Relaxed surfaces of NbAs (I41md)

Miller indices refer to the conventional cell with roughly a = 3.5 Å, c = 11.7 Å. A slab's termination, or an adsorbate's site, needn't be the most stable one. Unless it was free, the lattice is the bulk crystal's, which may come from another functional.

A (001) slab with S added as an adsorbate (16 As, 16 Nb and 1 S atoms), relaxed in r2SCAN with the first 20 atoms held:
33
Lattice="6.9164 0 0 0 6.9164 0 0 0 24.5696" pbc="T T F"
As 0 0 6.104
As 3.458 0 6.104
As 0 3.458 6.104
As 3.458 3.458 6.104
Nb 1.729 1.729 7.099
Nb 5.187 1.729 7.099
Nb 1.729 5.187 7.099
Nb 5.187 5.187 7.099
As 0 1.729 9.081
As 3.458 1.729 9.081
As 0 5.187 9.081
As 3.458 5.187 9.081
Nb 1.729 0 10.048
Nb 5.187 0 10.048
Nb 1.729 3.458 10.048
Nb 5.187 3.458 10.048
As 1.729 1.729 12.022
As 5.187 1.729 12.022
As 1.729 5.187 12.022
As 5.187 5.187 12.022
Nb 0.067 3.457 12.92
Nb 3.391 3.457 12.92
Nb 3.46 0 13.105
Nb 6.915 0 13.105
As 5.187 3.449 14.607
As 1.729 3.451 14.983
As 5.187 6.91 15.102
As 1.729 6.91 15.3
Nb 3.607 1.944 15.877
Nb 6.767 1.944 15.877
Nb 3.608 4.958 15.876
Nb 6.766 4.958 15.876
S 5.186 3.452 17.385

A (001) slab with S added as an adsorbate (16 As, 16 Nb and 1 S atoms), relaxed in r2SCAN with the first 20 atoms held:
33
Lattice="6.9164 0 0 0 6.9164 0 0 0 24.5696" pbc="T T F"
As 0 0 6.104
As 3.458 0 6.104
As 0 3.458 6.104
As 3.458 3.458 6.104
Nb 1.729 1.729 7.099
Nb 5.187 1.729 7.099
Nb 1.729 5.187 7.099
Nb 5.187 5.187 7.099
As 0 1.729 9.081
As 3.458 1.729 9.081
As 0 5.187 9.081
As 3.458 5.187 9.081
Nb 1.729 0 10.048
Nb 5.187 0 10.048
Nb 1.729 3.458 10.048
Nb 5.187 3.458 10.048
As 1.729 1.729 12.022
As 5.187 1.729 12.022
As 1.729 5.187 12.022
As 5.187 5.187 12.022
Nb 0.02 0 13.005
Nb 3.438 0 13.005
Nb 0.02 3.458 13.005
Nb 3.438 3.458 13.005
As 5.187 0.084 14.921
As 5.187 3.374 14.921
As 1.729 0.05 15.092
As 1.729 3.408 15.092
Nb 3.521 5.187 15.604
Nb 6.853 5.187 15.604
Nb 3.532 1.729 16.011
Nb 6.843 1.729 16.011
S 5.187 1.729 17.783

A (001) slab (16 As and 16 Nb atoms), relaxed in r2SCAN with the first 20 atoms held:
32
Lattice="6.9164 0 0 0 6.9164 0 0 0 24.5696" pbc="T T F"
As 0 0 6.104
As 3.458 0 6.104
As 0 3.458 6.104
As 3.458 3.458 6.104
Nb 1.729 1.729 7.099
Nb 5.187 1.729 7.099
Nb 1.729 5.187 7.099
Nb 5.187 5.187 7.099
As 0 1.729 9.081
As 3.458 1.729 9.081
As 0 5.187 9.081
As 3.458 5.187 9.081
Nb 1.729 0 10.048
Nb 5.187 0 10.048
Nb 1.729 3.458 10.048
Nb 5.187 3.458 10.048
As 1.729 1.729 12.022
As 5.187 1.729 12.022
As 1.729 5.187 12.022
As 5.187 5.187 12.022
Nb 3.459 3.458 12.948
Nb 6.916 3.458 12.948
Nb 0 0 13.057
Nb 3.458 0 13.057
As 1.729 3.46 14.887
As 5.187 3.457 14.888
As 5.187 0.001 15.119
As 1.729 6.914 15.116
Nb 0.002 1.833 15.773
Nb 3.456 1.833 15.773
Nb 3.459 5.083 15.774
Nb 6.915 5.083 15.774

A (001) slab (16 As and 16 Nb atoms), relaxed in HSE06+D4 with the first 20 atoms held:
32
Lattice="6.9164 0 0 0 6.9164 0 0 0 24.5696" pbc="T T F"
As 0 0 6.104
As 3.458 0 6.104
As 0 3.458 6.104
As 3.458 3.458 6.104
Nb 1.729 1.729 7.099
Nb 5.187 1.729 7.099
Nb 1.729 5.187 7.099
Nb 5.187 5.187 7.099
As 0 1.729 9.081
As 3.458 1.729 9.081
As 0 5.187 9.081
As 3.458 5.187 9.081
Nb 1.729 0 10.048
Nb 5.187 0 10.048
Nb 1.729 3.458 10.048
Nb 5.187 3.458 10.048
As 1.729 1.729 12.022
As 5.187 1.729 12.022
As 1.729 5.187 12.022
As 5.187 5.187 12.022
Nb 0 3.458 12.945
Nb 3.458 3.458 12.945
Nb 0 0 12.952
Nb 3.458 0 12.952
As 5.187 0.119 14.921
As 5.187 3.338 14.905
As 1.729 3.578 14.905
As 1.729 6.797 14.921
Nb 0.153 1.735 15.634
Nb 3.305 1.735 15.634
Nb 3.611 5.181 15.635
Nb 6.763 5.181 15.635

A (001) slab with S added as an adsorbate (16 As, 16 Nb and 1 S atoms), relaxed in HSE06+D4 with the first 20 atoms held:
33
Lattice="6.9164 0 0 0 6.9164 0 0 0 24.5696" pbc="T T F"
As 0 0 6.104
As 3.458 0 6.104
As 0 3.458 6.104
As 3.458 3.458 6.104
Nb 1.729 1.729 7.099
Nb 5.187 1.729 7.099
Nb 1.729 5.187 7.099
Nb 5.187 5.187 7.099
As 0 1.729 9.081
As 3.458 1.729 9.081
As 0 5.187 9.081
As 3.458 5.187 9.081
Nb 1.729 0 10.048
Nb 5.187 0 10.048
Nb 1.729 3.458 10.048
Nb 5.187 3.458 10.048
As 1.729 1.729 12.022
As 5.187 1.729 12.022
As 1.729 5.187 12.022
As 5.187 5.187 12.022
Nb 0.069 3.458 12.863
Nb 3.389 3.458 12.863
Nb 3.469 0 13.061
Nb 6.905 0 13.061
As 5.187 3.456 14.513
As 1.729 3.456 14.887
As 5.187 6.914 15.031
As 1.729 6.915 15.186
Nb 3.607 1.974 15.769
Nb 6.767 1.974 15.769
Nb 3.608 4.938 15.768
Nb 6.766 4.938 15.769
S 5.186 3.455 17.269
